Relaxed structures: I4/mcm Zr2Ni(110) on Fm-3m Al(100)

5 cells of Zr2Ni(110) on 15 of Al(100), with [1-13] along [01-2]; the film is strained by +1.5% and −2.1% in the plane and +0.4% along its normal. The learned potential PET-MAD placed the film on the substrate, for up to three pairs of terminations. DFT then relaxed up to 6 Å on each side of the interface, with the rest of the substrate held and the rest of the film rigid, and the same atoms of each slab alone.

The interface (90 Al, 30 Ni and 60 Zr atoms), relaxed in r2SCAN+rVV10:
180
Lattice="2.8127 8.4381 0 -14.0635 0 0 0 0 38.4" pbc="T T F"
Al -12.659 1.403 7.293
Al -9.847 1.403 7.293
Al -7.034 1.403 7.293
Al -4.221 1.403 7.293
Al -1.409 1.403 7.293
Al -9.847 4.216 7.293
Al -7.034 4.216 7.293
Al -4.221 4.216 7.293
Al -1.409 4.216 7.293
Al 1.404 4.216 7.293
Al -9.847 7.028 7.293
Al -7.034 7.028 7.293
Al -4.221 7.028 7.293
Al -1.409 7.028 7.293
Al 1.404 7.028 7.293
Al -11.253 2.811 9.323
Al -8.441 2.811 9.323
Al -5.628 2.811 9.323
Al -2.815 2.811 9.323
Al -0.002 2.811 9.323
Al -11.253 5.624 9.323
Al -8.441 5.624 9.323
Al -5.628 5.624 9.323
Al -2.815 5.624 9.323
Al -0.002 5.624 9.323
Al -8.441 8.436 9.323
Al -5.628 8.436 9.323
Al -2.815 8.436 9.323
Al -0.002 8.436 9.323
Al 2.81 8.436 9.323
Al -12.657 1.406 11.337
Al -9.845 1.406 11.337
Al -7.032 1.406 11.337
Al -4.219 1.406 11.337
Al -1.407 1.406 11.337
Al -9.845 4.219 11.337
Al -7.032 4.219 11.337
Al -4.219 4.219 11.337
Al -1.407 4.219 11.337
Al 1.406 4.219 11.337
Al -9.845 7.032 11.337
Al -7.032 7.032 11.337
Al -4.219 7.032 11.337
Al -1.407 7.032 11.337
Al 1.406 7.032 11.337
Al -8.423 2.838 13.199
Al -2.779 2.776 13.229
Al -5.636 0.019 13.322
Al -11.22 2.8 13.346
Al -5.607 2.838 13.334
Al -8.489 5.625 13.333
Al -5.696 5.602 13.3
Al 0.044 5.631 13.299
Al -11.235 5.654 13.305
Al -2.745 5.7 13.266
Al -5.728 8.43 13.294
Al -0.091 8.369 13.317
Al 2.776 8.434 13.294
Al 0.017 2.817 13.476
Al -11.332 0.015 13.69
Al -3.986 4.221 15.042
Al -7.105 1.488 15.114
Al -1.656 1.27 15.158
Al -4.366 7.042 15.179
Al -12.442 4.36 15.269
Al -1.295 4.637 15.394
Al -4.348 1.536 15.477
Al -7.155 6.439 15.507
Al 1.353 6.996 15.49
Al -1.412 7.28 15.608
Al -9.274 3.218 15.667
Al -9.945 5.84 15.771
Al -9.452 0.508 15.896
Al -10.549 8.435 15.878
Al -11.584 1.924 15.96
Al -6.49 3.967 15.961
Al 0.008 2.724 16.483
Al -2.609 3.024 17.147
Al -3.359 8.435 17.126
Al -4.545 5.334 17.246
Al -7.55 2.308 17.701
Al -1.578 0.547 17.834
Al 0.295 6.036 17.781
Al -2.195 5.773 17.911
Al -8.267 7.284 17.857
Al -4.955 2.562 17.959
Al -11.904 3.85 17.958
Al -9.249 4.454 17.99
Al -5.697 7.626 17.959
Al -12.982 1.111 18.188
Zr -11.044 6.746 18.407
Zr -10.117 1.599 18.659
Zr -6.452 4.881 19.059
Zr -0.667 3.418 19.156
Ni -3.525 4.176 19.299
Zr -1.73 8.366 19.282
Ni -3.993 6.669 19.388
Ni -7.301 0.72 19.485
Ni -2.86 1.799 19.491
Ni 0.629 7.523 19.727
Ni 1.194 5.1 19.837
Ni -8.69 5.891 19.839
Ni -8.191 3.169 19.857
Ni -9.124 8.346 19.878
Ni -12.388 2.492 19.979
Zr -0.432 0.744 20.645
Zr -10.524 4.207 20.626
Zr -6.569 7.569 20.629
Zr -5.487 2.467 20.688
Zr -1.474 5.836 20.673
Zr -4.543 5.275 21.922
Zr -2.473 3.077 22.008
Zr -3.537 8.07 22.023
Zr -3.4 0.234 22.14
Zr -11.426 1.343 22.136
Zr -8.422 1.858 22.101
Zr -7.496 4.729 22.136
Zr 1.476 6.435 22.125
Zr 0.497 3.594 22.184
Zr -9.578 6.974 22.152
Zr -0.407 0.779 23.631
Zr -5.434 2.485 23.614
Zr -10.507 4.161 23.64
Zr -1.557 5.841 23.618
Zr -6.533 7.537 23.595
Ni -7.419 0.786 24.406
Ni -2.918 1.629 24.405
Ni -12.482 2.474 24.406
Ni -7.981 3.317 24.405
Ni -3.481 4.162 24.406
Ni 1.019 5.004 24.405
Ni -8.544 5.849 24.406
Ni -4.043 6.692 24.405
Ni 0.456 7.537 24.406
Ni -9.106 8.38 24.405
Zr -9.951 1.631 25.195
Zr -0.95 3.319 25.195
Zr -6.013 5.006 25.195
Zr -11.076 6.694 25.195
Zr -2.075 8.382 25.195
Zr -1.865 0.515 26.713
Zr -12.98 1.054 26.711
Zr -6.928 2.203 26.713
Zr -3.979 2.741 26.711
Zr -11.991 3.891 26.713
Zr -9.042 4.429 26.711
Zr -2.99 5.578 26.713
Zr -0.041 6.117 26.711
Zr -8.053 7.266 26.713
Zr -5.104 7.804 26.711
Zr -9.955 1.631 28.223
Zr -0.955 3.319 28.223
Zr -6.018 5.007 28.223
Zr -11.08 6.694 28.223
Zr -2.08 8.382 28.223
Ni -7.425 0.787 29.002
Ni -2.924 1.63 28.998
Ni -12.488 2.475 29.002
Ni -7.987 3.318 28.998
Ni -3.488 4.162 29.002
Ni 1.014 5.005 28.998
Ni -8.55 5.85 29.002
Ni -4.049 6.693 28.998
Ni 0.45 7.537 29.002
Ni -9.112 8.381 28.998
Zr -0.396 0.785 29.957
Zr -5.459 2.473 29.957
Zr -10.522 4.161 29.957
Zr -1.521 5.848 29.957
Zr -6.584 7.536 29.957
Zr -3.493 0.207 31.116
Zr -11.36 1.371 31.116
Zr -8.556 1.895 31.116
Zr -2.36 3.058 31.116
Zr 0.445 3.582 31.116
Zr -7.422 4.746 31.116
Zr -4.618 5.27 31.116
Zr 1.578 6.433 31.116
Zr -9.681 6.957 31.116
Zr -3.485 8.121 31.116

The strained slab of I4/mcm Zr2Ni(110) alone (30 Ni and 60 Zr atoms), relaxed in r2SCAN+rVV10:
90
Lattice="2.8127 8.4381 0 -14.0635 0 0 0 0 25.6" pbc="T T F"
Zr -9.955 1.642 6.865
Zr -0.954 3.329 6.866
Zr -6.018 5.017 6.866
Zr -11.081 6.705 6.865
Zr -2.079 8.392 6.866
Ni -7.426 0.797 7.448
Ni -12.489 2.484 7.447
Ni -3.489 4.172 7.448
Ni -8.552 5.86 7.448
Ni 0.449 7.547 7.448
Ni -2.926 1.642 7.47
Ni -7.989 3.33 7.471
Ni 1.012 5.018 7.47
Ni -4.051 6.705 7.471
Ni -9.114 8.393 7.471
Zr -0.396 0.796 8.344
Zr -5.459 2.483 8.344
Zr -10.523 4.171 8.343
Zr -1.521 5.859 8.344
Zr -6.584 7.546 8.344
Zr -3.423 0.219 9.748
Zr -11.43 1.372 9.746
Zr -8.486 1.907 9.748
Zr -2.429 3.059 9.746
Zr 0.515 3.594 9.748
Zr -7.492 4.747 9.746
Zr -4.548 5.282 9.748
Zr 1.508 6.435 9.746
Zr -9.611 6.97 9.748
Zr -3.554 8.122 9.746
Zr -0.395 0.795 11.292
Zr -5.457 2.482 11.293
Zr -10.52 4.17 11.292
Zr -1.52 5.857 11.293
Zr -6.583 7.545 11.292
Ni -7.427 0.794 12.064
Ni -2.926 1.637 12.062
Ni -12.49 2.482 12.064
Ni -7.989 3.325 12.062
Ni -3.489 4.169 12.064
Ni 1.012 5.012 12.062
Ni -8.552 5.857 12.064
Ni -4.051 6.7 12.062
Ni 0.449 7.545 12.064
Ni -9.114 8.387 12.062
Zr -9.958 1.639 12.853
Zr -0.958 3.326 12.853
Zr -6.021 5.014 12.853
Zr -11.084 6.702 12.853
Zr -2.083 8.389 12.853
Zr -1.873 0.523 14.37
Zr -12.987 1.062 14.368
Zr -6.935 2.211 14.37
Zr -3.987 2.749 14.368
Zr -11.998 3.898 14.37
Zr -9.05 4.437 14.368
Zr -2.998 5.586 14.37
Zr -0.049 6.125 14.368
Zr -8.06 7.274 14.37
Zr -5.112 7.812 14.368
Zr -9.963 1.639 15.88
Zr -0.962 3.327 15.88
Zr -6.025 5.014 15.88
Zr -11.088 6.702 15.88
Zr -2.087 8.39 15.88
Ni -7.433 0.795 16.659
Ni -2.932 1.638 16.655
Ni -12.496 2.482 16.659
Ni -7.994 3.326 16.655
Ni -3.495 4.17 16.659
Ni 1.006 5.013 16.655
Ni -8.558 5.858 16.659
Ni -4.057 6.701 16.655
Ni 0.442 7.545 16.659
Ni -9.12 8.389 16.655
Zr -0.404 0.793 17.615
Zr -5.467 2.481 17.615
Zr -10.53 4.168 17.615
Zr -1.529 5.856 17.615
Zr -6.592 7.544 17.615
Zr -3.501 0.215 18.773
Zr -11.368 1.378 18.773
Zr -8.564 1.902 18.773
Zr -2.367 3.066 18.773
Zr 0.437 3.59 18.773
Zr -7.43 4.754 18.773
Zr -4.626 5.278 18.773
Zr 1.571 6.441 18.773
Zr -9.689 6.965 18.773
Zr -3.492 8.129 18.773

The interface (90 Al, 30 Ni and 60 Zr atoms), relaxed in r2SCAN+rVV10:
180
Lattice="2.8127 8.4381 0 -14.0635 0 0 0 0 38.4" pbc="T T F"
Al -12.659 1.403 6.981
Al -9.847 1.403 6.981
Al -7.034 1.403 6.981
Al -4.221 1.403 6.981
Al -1.409 1.403 6.981
Al -9.847 4.216 6.981
Al -7.034 4.216 6.981
Al -4.221 4.216 6.981
Al -1.409 4.216 6.981
Al 1.404 4.216 6.981
Al -9.847 7.028 6.981
Al -7.034 7.028 6.981
Al -4.221 7.028 6.981
Al -1.409 7.028 6.981
Al 1.404 7.028 6.981
Al -11.253 2.811 9.01
Al -8.441 2.811 9.01
Al -5.628 2.811 9.01
Al -2.815 2.811 9.01
Al -0.002 2.811 9.01
Al -11.253 5.624 9.01
Al -8.441 5.624 9.01
Al -5.628 5.624 9.01
Al -2.815 5.624 9.01
Al -0.002 5.624 9.01
Al -8.441 8.436 9.01
Al -5.628 8.436 9.01
Al -2.815 8.436 9.01
Al -0.002 8.436 9.01
Al 2.81 8.436 9.01
Al -12.657 1.406 11.024
Al -9.845 1.406 11.024
Al -7.032 1.406 11.024
Al -4.219 1.406 11.024
Al -1.407 1.406 11.024
Al -9.845 4.219 11.024
Al -7.032 4.219 11.024
Al -4.219 4.219 11.024
Al -1.407 4.219 11.024
Al 1.406 4.219 11.024
Al -9.845 7.032 11.024
Al -7.032 7.032 11.024
Al -4.219 7.032 11.024
Al -1.407 7.032 11.024
Al 1.406 7.032 11.024
Al -11.232 0.016 13.032
Al -8.45 0.001 13.025
Al -2.831 0.002 13.028
Al -0.03 0.009 12.967
Al -11.255 2.792 13.038
Al -8.451 2.813 12.987
Al -5.608 2.846 12.972
Al -0.011 2.834 13.009
Al -11.284 5.594 12.999
Al -8.43 5.63 12.976
Al -2.809 5.583 13.014
Al -5.631 5.652 13.018
Al -2.816 8.436 12.985
Al -2.824 2.795 13.05
Al 0.007 5.643 13.066
Al -9.826 6.988 14.831
Al -7.063 1.51 14.875
Al -7.06 4.29 14.943
Al -12.757 1.405 14.97
Al -4.343 1.402 15.042
Al -1.441 1.436 15.043
Al -9.837 4.13 14.987
Al -4.106 6.981 14.975
Al -1.402 7.018 15.022
Al -12.678 4.148 15.098
Al -4.31 4.248 15.085
Al -1.453 4.212 15.104
Al 1.493 7.076 15.081
Al -6.895 7.119 15.19
Al -9.932 1.347 15.287
Al -2.895 0.036 16.851
Al -11.148 5.395 16.943
Al 0.008 5.636 16.948
Al -8.408 5.706 16.868
Al -7.56 0.084 16.97
Al -3.06 2.817 16.97
Al -6.152 2.959 17.054
Al -10.008 8.241 17.09
Al -2.756 5.639 17.248
Al -11.613 2.478 17.319
Al -0.291 2.742 17.333
Al -8.942 2.877 17.345
Al -5.603 5.808 17.332
Zr -7.332 8.283 18.124
Al -5.043 0.864 18.2
Al 1.873 7.497 18.32
Zr -4.436 3.842 19.322
Zr -7.404 4.385 19.284
Zr 1.317 4.645 19.267
Zr -9.749 6.227 19.316
Zr -7.772 1.357 19.448
Zr -2.299 1.514 19.409
Zr -3.89 7.054 19.444
Zr -0.774 7.061 19.371
Zr -13 1.277 19.502
Zr -10.351 2.969 20.167
Zr -1.551 4.392 20.538
Zr -6.591 6.704 20.858
Zr -5.297 1.228 21.014
Zr 2.254 7.741 21.073
Ni -10.009 0.687 21.334
Ni -9.092 7.427 21.435
Ni 1.034 3.547 21.503
Ni -6.028 3.904 21.528
Ni -11.141 5.27 21.464
Ni -4.057 5.469 21.5
Ni -0.878 1.934 21.568
Ni -8.008 2.382 21.642
Ni -2.127 7.053 21.596
Ni -2.929 0.234 21.672
Zr -8.634 4.833 22.261
Zr -12.39 1.28 22.45
Zr -3.405 2.925 22.359
Zr 0.297 6.072 22.366
Zr -4.622 8.149 22.431
Zr -9.491 1.875 23.825
Zr -5.586 5.28 23.792
Zr -2.559 5.709 23.829
Zr -4.476 0.151 23.927
Zr -1.406 0.657 23.908
Zr -6.451 2.407 23.887
Zr -0.518 3.519 23.881
Zr -11.553 4.08 23.86
Zr -10.6 6.902 23.912
Zr -7.58 7.473 23.874
Zr -12.491 1.276 25.37
Zr -3.49 2.963 25.37
Zr -8.553 4.651 25.37
Zr 0.447 6.338 25.37
Zr -4.615 8.026 25.37
Ni -9.961 0.431 26.16
Ni -2.928 0.431 26.162
Ni -7.991 2.119 26.162
Ni -0.96 2.119 26.16
Ni -6.023 3.806 26.16
Ni 1.01 3.807 26.162
Ni -11.086 5.494 26.16
Ni -4.053 5.494 26.162
Ni -9.116 7.182 26.162
Ni -2.085 7.181 26.16
Zr -5.458 1.276 26.96
Zr -10.52 2.964 26.96
Zr -1.52 4.651 26.96
Zr -6.583 6.339 26.96
Zr 2.418 8.026 26.96
Zr -11.473 0.179 28.494
Zr -8.445 0.68 28.491
Zr -2.472 1.867 28.494
Zr 0.555 2.368 28.491
Zr -7.535 3.555 28.494
Zr -4.508 4.056 28.491
Zr 1.466 5.242 28.494
Zr -9.57 5.743 28.491
Zr -3.597 6.93 28.494
Zr -0.57 7.431 28.491
Zr -5.454 1.269 29.908
Zr -10.517 2.957 29.908
Zr -1.516 4.644 29.908
Zr -6.579 6.332 29.908
Zr 2.422 8.02 29.908
Ni -2.922 0.434 30.743
Ni -7.985 2.122 30.743
Ni 1.015 3.809 30.743
Ni -4.047 5.497 30.743
Ni -9.11 7.185 30.743
Ni -9.956 0.429 30.756
Ni -0.955 2.117 30.756
Ni -6.018 3.805 30.756
Ni -11.081 5.492 30.756
Ni -2.08 7.18 30.756
Zr -12.489 1.28 31.397
Zr -3.489 2.967 31.397
Zr -8.552 4.655 31.397
Zr 0.449 6.343 31.397
Zr -4.614 8.03 31.397

The strained slab of I4/mcm Zr2Ni(110) alone (30 Ni and 60 Zr atoms), relaxed in r2SCAN+rVV10:
90
Lattice="2.8127 8.4381 0 -14.0635 0 0 0 0 25.6" pbc="T T F"
Zr -11.531 0.217 6.864
Zr -8.416 0.633 6.862
Zr -2.534 1.903 6.86
Zr 0.584 2.321 6.859
Zr -7.594 3.592 6.864
Zr -4.477 4.003 6.859
Zr 1.405 5.281 6.86
Zr -9.541 5.695 6.86
Zr -3.653 6.965 6.865
Zr -0.535 7.383 6.857
Zr -5.472 1.267 8.047
Zr -10.539 2.959 8.046
Zr -1.535 4.643 8.047
Zr -6.598 6.331 8.047
Zr 2.401 8.021 8.046
Ni -9.973 0.425 8.963
Ni -2.941 0.423 8.972
Ni -8.004 2.111 8.971
Ni -0.973 2.113 8.963
Ni -6.035 3.8 8.963
Ni 0.996 3.799 8.972
Ni -11.098 5.488 8.962
Ni -4.066 5.486 8.971
Ni -9.129 7.175 8.971
Ni -2.097 7.174 8.963
Zr -12.505 1.268 9.756
Zr -3.503 2.955 9.756
Zr -8.567 4.643 9.757
Zr 0.434 6.33 9.755
Zr -4.628 8.018 9.757
Zr -4.46 0.165 11.232
Zr -1.419 0.683 11.231
Zr -9.523 1.852 11.231
Zr -6.481 2.371 11.231
Zr -0.523 3.539 11.233
Zr -11.544 4.058 11.231
Zr -5.586 5.227 11.232
Zr -2.544 5.747 11.231
Zr -10.649 6.915 11.232
Zr -7.607 7.433 11.231
Zr -12.502 1.267 12.746
Zr -3.501 2.955 12.746
Zr -8.564 4.643 12.746
Zr 0.437 6.33 12.746
Zr -4.626 8.018 12.746
Ni -9.971 0.422 13.537
Ni -2.939 0.423 13.539
Ni -8.002 2.111 13.539
Ni -0.971 2.11 13.537
Ni -6.034 3.798 13.537
Ni 0.999 3.798 13.539
Ni -11.096 5.485 13.537
Ni -4.064 5.486 13.539
Ni -9.127 7.173 13.539
Ni -2.096 7.173 13.537
Zr -5.468 1.268 14.336
Zr -10.531 2.955 14.336
Zr -1.53 4.643 14.336
Zr -6.593 6.33 14.336
Zr 2.407 8.018 14.336
Zr -11.483 0.171 15.87
Zr -8.456 0.672 15.867
Zr -2.482 1.859 15.87
Zr 0.545 2.36 15.867
Zr -7.545 3.546 15.87
Zr -4.518 4.047 15.867
Zr 1.455 5.234 15.87
Zr -9.581 5.735 15.867
Zr -3.608 6.921 15.87
Zr -0.58 7.423 15.867
Zr -5.465 1.261 17.285
Zr -10.527 2.948 17.285
Zr -1.527 4.636 17.285
Zr -6.589 6.324 17.285
Zr 2.411 8.011 17.285
Ni -9.966 0.421 18.133
Ni -2.933 0.426 18.12
Ni -7.996 2.114 18.12
Ni -0.966 2.109 18.133
Ni -6.029 3.796 18.133
Ni 1.005 3.801 18.12
Ni -11.092 5.484 18.133
Ni -4.058 5.489 18.12
Ni -9.121 7.176 18.12
Ni -2.091 7.171 18.133
Zr -12.5 1.271 18.774
Zr -3.499 2.959 18.774
Zr -8.562 4.647 18.774
Zr 0.438 6.334 18.774
Zr -4.625 8.022 18.774
